Relaxed structures from a DFT study of Cp adsorbed on Mo(321)

They can include metastable forms and reference structures, such as a clean host or a free molecule. Learned potentials proposed many of the starting structures, and made any amorphous part.

A slab (C5H5Mo66), relaxed in rev-vdW-DF2 with the first 30 atoms held:
76
Lattice="9.9571 0 0 -1.9914 11.1768 0 0 0 25" pbc="T T F"
Mo 0 0 6
Mo 7.966 1.863 6
Mo 5.974 3.726 6
Mo 3.983 5.588 6
Mo 1.991 7.451 6
Mo 0 9.314 6
Mo 2.987 0.532 6.841
Mo 0.996 2.395 6.841
Mo 8.961 4.258 6.841
Mo 6.97 6.121 6.841
Mo 4.978 7.983 6.841
Mo 2.987 9.846 6.841
Mo 5.974 1.065 7.683
Mo 3.983 2.927 7.683
Mo 1.991 4.79 7.683
Mo 0 6.653 7.683
Mo 7.966 8.516 7.683
Mo 5.974 10.379 7.683
Mo 8.961 1.597 8.525
Mo 6.97 3.46 8.525
Mo 4.978 5.322 8.525
Mo 2.987 7.185 8.525
Mo 0.996 9.048 8.525
Mo -0.996 10.911 8.525
Mo 3.983 0.266 9.366
Mo 1.991 2.129 9.366
Mo 0 3.992 9.366
Mo 7.966 5.854 9.366
Mo 5.974 7.717 9.366
Mo 3.983 9.58 9.366
Mo 6.992 0.8 10.218
Mo 5.003 2.66 10.212
Mo 3.01 4.52 10.222
Mo 1.011 6.381 10.219
Mo -0.975 8.242 10.211
Mo 6.988 10.105 10.216
Mo 4.012 6.895 11.032
Mo 0.032 1.308 11.068
Mo 7.995 3.183 11.084
Mo 6.016 5.037 11.073
Mo 2.031 8.753 11.074
Mo 0.035 10.616 11.069
Mo 3.026 1.833 11.898
Mo 1.035 3.699 11.893
Mo -0.949 5.577 11.917
Mo 6.988 7.442 11.871
Mo 4.995 9.3 11.88
Mo 3.031 11.169 11.897
Mo 4.007 4.233 12.74
Mo 7.993 0.493 12.776
Mo 5.998 2.392 12.788
Mo 2.03 6.103 12.767
Mo 0.03 7.973 12.787
Mo 7.984 9.818 12.768
Mo 0.962 1.072 13.479
Mo 8.945 2.944 13.479
Mo 5.011 6.686 13.509
Mo 2.971 8.57 13.461
Mo 0.961 10.409 13.488
Mo 6.941 4.82 13.585
Mo 3.953 1.558 14.222
Mo 1.976 3.417 14.205
Mo 0.05 5.282 14.22
Mo 3.969 10.885 14.231
Mo 8.006 7.192 14.264
Mo 5.909 9.016 14.303
C 5.686 5.686 15.589
C 5.323 7.13 15.782
H 4.968 4.915 15.875
C 7.104 5.544 15.961
C 6.584 7.82 16.203
H 7.542 4.598 16.286
H 4.382 7.353 16.294
C 7.609 6.814 16.42
H 6.581 8.738 16.808
H 8.49 6.948 17.048

A slab (C5H5Mo66), relaxed in rev-vdW-DF2 with the first 30 atoms held:
76
Lattice="9.9571 0 0 -1.9914 11.1768 0 0 0 25" pbc="T T F"
Mo 0 0 6
Mo 7.966 1.863 6
Mo 5.974 3.726 6
Mo 3.983 5.588 6
Mo 1.991 7.451 6
Mo 0 9.314 6
Mo 2.987 0.532 6.841
Mo 0.996 2.395 6.841
Mo 8.961 4.258 6.841
Mo 6.97 6.121 6.841
Mo 4.978 7.983 6.841
Mo 2.987 9.846 6.841
Mo 5.974 1.065 7.683
Mo 3.983 2.927 7.683
Mo 1.991 4.79 7.683
Mo 0 6.653 7.683
Mo 7.966 8.516 7.683
Mo 5.974 10.379 7.683
Mo 8.961 1.597 8.525
Mo 6.97 3.46 8.525
Mo 4.978 5.322 8.525
Mo 2.987 7.185 8.525
Mo 0.996 9.048 8.525
Mo -0.996 10.911 8.525
Mo 3.983 0.266 9.366
Mo 1.991 2.129 9.366
Mo 0 3.992 9.366
Mo 7.966 5.854 9.366
Mo 5.974 7.717 9.366
Mo 3.983 9.58 9.366
Mo 6.992 0.794 10.216
Mo 4.994 2.652 10.222
Mo 3.005 4.513 10.224
Mo 1.019 6.382 10.219
Mo -0.972 8.248 10.214
Mo 6.993 10.108 10.218
Mo 0.039 1.303 11.07
Mo 8.003 3.167 11.073
Mo 6.012 5.024 11.066
Mo 4.017 6.893 11.064
Mo 2.03 8.755 11.066
Mo 0.045 10.626 11.068
Mo 2.996 1.871 11.928
Mo 1.014 3.723 11.89
Mo -0.977 5.587 11.888
Mo 7.007 7.429 11.901
Mo 5.013 9.297 11.899
Mo 3.029 11.153 11.897
Mo 7.985 0.518 12.779
Mo 5.985 2.365 12.784
Mo 4.006 4.252 12.772
Mo 2.013 6.073 12.764
Mo 0.025 7.969 12.775
Mo 7.99 9.832 12.764
Mo 0.969 1.077 13.467
Mo 8.968 2.957 13.458
Mo 6.94 4.821 13.477
Mo 4.95 6.673 13.466
Mo 2.962 8.536 13.482
Mo 0.977 10.396 13.48
Mo 3.992 1.523 14.233
Mo -0.051 5.326 14.211
Mo 7.93 7.16 14.228
Mo 5.948 9.018 14.217
Mo 3.976 10.862 14.24
Mo 1.928 3.461 14.449
H 4.129 4.683 16.186
C 3.079 2.687 16.273
C 3.203 4.124 16.294
H 3.928 1.978 16.418
C 1.691 2.361 16.502
C 1.905 4.668 16.5
H 1.284 1.36 16.624
C 0.977 3.586 16.633
H 1.675 5.73 16.596
H -0.087 3.68 16.846

A slab (C5H5Mo66), relaxed in rev-vdW-DF2 with the first 30 atoms held:
76
Lattice="9.9571 0 0 -1.9914 11.1768 0 0 0 25" pbc="T T F"
Mo 0 0 6
Mo 7.966 1.863 6
Mo 5.974 3.726 6
Mo 3.983 5.588 6
Mo 1.991 7.451 6
Mo 0 9.314 6
Mo 2.987 0.532 6.841
Mo 0.996 2.395 6.841
Mo 8.961 4.258 6.841
Mo 6.97 6.121 6.841
Mo 4.978 7.983 6.841
Mo 2.987 9.846 6.841
Mo 5.974 1.065 7.683
Mo 3.983 2.927 7.683
Mo 1.991 4.79 7.683
Mo 0 6.653 7.683
Mo 7.966 8.516 7.683
Mo 5.974 10.379 7.683
Mo 8.961 1.597 8.525
Mo 6.97 3.46 8.525
Mo 4.978 5.322 8.525
Mo 2.987 7.185 8.525
Mo 0.996 9.048 8.525
Mo -0.996 10.911 8.525
Mo 3.983 0.266 9.366
Mo 1.991 2.129 9.366
Mo 0 3.992 9.366
Mo 7.966 5.854 9.366
Mo 5.974 7.717 9.366
Mo 3.983 9.58 9.366
Mo 6.992 0.794 10.216
Mo 4.994 2.652 10.222
Mo 3.006 4.514 10.223
Mo 1.019 6.383 10.219
Mo -0.972 8.248 10.214
Mo 6.993 10.109 10.218
Mo 0.039 1.304 11.071
Mo 8.004 3.167 11.073
Mo 6.013 5.024 11.066
Mo 4.018 6.893 11.064
Mo 2.03 8.755 11.066
Mo 0.045 10.627 11.068
Mo 2.997 1.871 11.928
Mo 1.014 3.723 11.89
Mo -0.977 5.587 11.887
Mo 7.008 7.43 11.901
Mo 5.013 9.297 11.899
Mo 3.029 11.154 11.897
Mo 7.985 0.518 12.779
Mo 5.986 2.366 12.784
Mo 4.008 4.254 12.77
Mo 2.013 6.074 12.762
Mo 0.026 7.97 12.775
Mo 7.991 9.833 12.765
Mo 0.969 1.078 13.468
Mo 8.969 2.958 13.459
Mo 6.941 4.821 13.477
Mo 4.95 6.674 13.465
Mo 2.962 8.537 13.481
Mo 0.978 10.397 13.48
Mo 3.994 1.526 14.232
Mo -0.051 5.327 14.211
Mo 7.93 7.161 14.229
Mo 5.948 9.019 14.218
Mo 3.977 10.863 14.241
Mo 1.933 3.467 14.447
H 4.145 4.706 16.156
C 3.098 2.71 16.269
C 3.221 4.147 16.276
H 3.948 2.004 16.416
C 1.71 2.386 16.512
C 1.924 4.693 16.486
H 1.305 1.386 16.647
C 0.997 3.612 16.638
H 1.693 5.755 16.574
H -0.065 3.707 16.857

A slab (C5H5Mo66), relaxed in rev-vdW-DF2 with the first 30 atoms held:
76
Lattice="9.9571 0 0 -1.9914 11.1768 0 0 0 25" pbc="T T F"
Mo 0 0 6
Mo 7.966 1.863 6
Mo 5.974 3.726 6
Mo 3.983 5.588 6
Mo 1.991 7.451 6
Mo 0 9.314 6
Mo 2.987 0.532 6.841
Mo 0.996 2.395 6.841
Mo 8.961 4.258 6.841
Mo 6.97 6.121 6.841
Mo 4.978 7.983 6.841
Mo 2.987 9.846 6.841
Mo 5.974 1.065 7.683
Mo 3.983 2.927 7.683
Mo 1.991 4.79 7.683
Mo 0 6.653 7.683
Mo 7.966 8.516 7.683
Mo 5.974 10.379 7.683
Mo 8.961 1.597 8.525
Mo 6.97 3.46 8.525
Mo 4.978 5.322 8.525
Mo 2.987 7.185 8.525
Mo 0.996 9.048 8.525
Mo -0.996 10.911 8.525
Mo 3.983 0.266 9.366
Mo 1.991 2.129 9.366
Mo 0 3.992 9.366
Mo 7.966 5.854 9.366
Mo 5.974 7.717 9.366
Mo 3.983 9.58 9.366
Mo 6.994 0.797 10.214
Mo 5.002 2.657 10.218
Mo 3.01 4.519 10.216
Mo 1.011 6.378 10.222
Mo -0.977 8.239 10.223
Mo 6.993 10.108 10.219
Mo 0.039 1.304 11.066
Mo 8.011 3.175 11.068
Mo 6.014 5.029 11.071
Mo 4.021 6.892 11.073
Mo 2.03 8.75 11.066
Mo 0.035 10.619 11.064
Mo 3.022 1.847 11.899
Mo 1.038 3.703 11.897
Mo -0.986 5.597 11.928
Mo 6.989 7.449 11.891
Mo 4.998 9.312 11.888
Mo 3.025 11.156 11.901
Mo 7.991 0.519 12.775
Mo 6 2.382 12.765
Mo 4.003 4.244 12.78
Mo 2.003 6.092 12.784
Mo 0.024 7.979 12.771
Mo 7.988 9.8 12.762
Mo 0.972 1.085 13.481
Mo 8.944 2.945 13.48
Mo 6.944 4.804 13.469
Mo 4.987 6.683 13.46
Mo 2.959 8.546 13.476
Mo 0.968 10.399 13.464
Mo 3.957 1.567 14.217
Mo 1.985 3.412 14.24
Mo 0.012 5.251 14.233
Mo 5.926 9.052 14.212
Mo 3.947 10.886 14.228
Mo 7.909 7.191 14.45
H 0.15 8.459 16.156
C -0.866 6.447 16.268
C -0.765 7.886 16.274
H -0.003 5.756 16.41
C 7.711 6.101 16.517
C 7.887 8.411 16.492
C 6.979 7.315 16.646
H 7.642 9.47 16.586
H 7.321 5.095 16.651
H 5.915 7.392 16.867

A slab (C5H5Mo66), relaxed in rev-vdW-DF2 with the first 30 atoms held:
76
Lattice="9.9571 0 0 -1.9914 11.1768 0 0 0 25" pbc="T T F"
Mo 0 0 6
Mo 7.966 1.863 6
Mo 5.974 3.726 6
Mo 3.983 5.588 6
Mo 1.991 7.451 6
Mo 0 9.314 6
Mo 2.987 0.532 6.841
Mo 0.996 2.395 6.841
Mo 8.961 4.258 6.841
Mo 6.97 6.121 6.841
Mo 4.978 7.983 6.841
Mo 2.987 9.846 6.841
Mo 5.974 1.065 7.683
Mo 3.983 2.927 7.683
Mo 1.991 4.79 7.683
Mo 0 6.653 7.683
Mo 7.966 8.516 7.683
Mo 5.974 10.379 7.683
Mo 8.961 1.597 8.525
Mo 6.97 3.46 8.525
Mo 4.978 5.322 8.525
Mo 2.987 7.185 8.525
Mo 0.996 9.048 8.525
Mo -0.996 10.911 8.525
Mo 3.983 0.266 9.366
Mo 1.991 2.129 9.366
Mo 0 3.992 9.366
Mo 7.966 5.854 9.366
Mo 5.974 7.717 9.366
Mo 3.983 9.58 9.366
Mo 6.985 0.79 10.222
Mo 4.997 2.651 10.223
Mo 3.01 4.52 10.219
Mo 1.02 6.386 10.214
Mo -0.972 8.246 10.218
Mo 6.992 10.108 10.216
Mo 0.038 1.304 11.073
Mo 8.004 3.161 11.066
Mo 6.009 5.031 11.064
Mo 4.021 6.893 11.066
Mo 2.037 8.764 11.068
Mo 0.04 10.617 11.071
Mo 4.988 0.008 11.928
Mo 3.006 1.86 11.89
Mo 1.014 3.724 11.887
Mo -0.958 5.567 11.901
Mo 7.004 7.435 11.899
Mo 5.02 9.291 11.897
Mo 7.976 0.503 12.784
Mo 5.998 2.391 12.77
Mo 4.004 4.211 12.762
Mo 2.017 6.108 12.775
Mo 0.025 7.97 12.765
Mo 7.985 9.833 12.78
Mo 1.003 1.095 13.46
Mo 8.932 2.958 13.476
Mo 6.942 4.812 13.464
Mo 4.954 6.675 13.481
Mo 2.969 8.534 13.48
Mo 0.97 10.392 13.468
Mo 1.942 3.464 14.211
Mo -0.036 5.298 14.229
Mo 7.94 7.156 14.217
Mo 5.968 9.001 14.24
Mo 3.995 10.842 14.233
Mo 3.924 1.603 14.448
H 6.108 2.888 16.152
C 5.107 0.869 16.268
C 5.197 2.309 16.272
H 5.974 0.183 16.41
C 3.73 0.513 16.517
C 3.887 2.824 16.486
C 2.988 1.72 16.643
H 3.633 3.88 16.582
H 1.355 10.681 16.65
H 1.924 1.79 16.86
